Relaxed crystal structures

Ca4AuHg3 (P4/mmm), relaxed in r2SCAN:
{"group": "P4/mmm", "cell": {"a": 3.712, "c": 14.927}, "sites": [["Ca", "2g", 0, 0, 0.117], ["Ca", "2g", 0, 0, 0.3734], ["Au", "1c", 0.5, 0.5, 0], ["Hg", "1d", 0.5, 0.5, 0.5], ["Hg", "2h", 0.5, 0.5, 0.2471]]}

Cs4Ag3Au (P4/mmm), relaxed in r2SCAN:
{"group": "P4/mmm", "cell": {"a": 4.382, "c": 17.624}, "sites": [["Cs", "2g", 0, 0, 0.1174], ["Cs", "2g", 0, 0, 0.3728], ["Au", "1c", 0.5, 0.5, 0], ["Ag", "1d", 0.5, 0.5, 0.5], ["Ag", "2h", 0.5, 0.5, 0.2456]]}

Cs3AuSn4 (R3m), relaxed in r2SCAN:
{"group": "R3m", "cell": {"a": 13.928, "c": 6.978}, "sites": [["Cs", "9b", 0.1541, 0.8459, 0], ["Au", "3a", 0, 0, 0.8192], ["Sn", "3a", 0, 0, 0.2001], ["Sn", "9b", 0.0755, 0.9245, 0.5211]]}
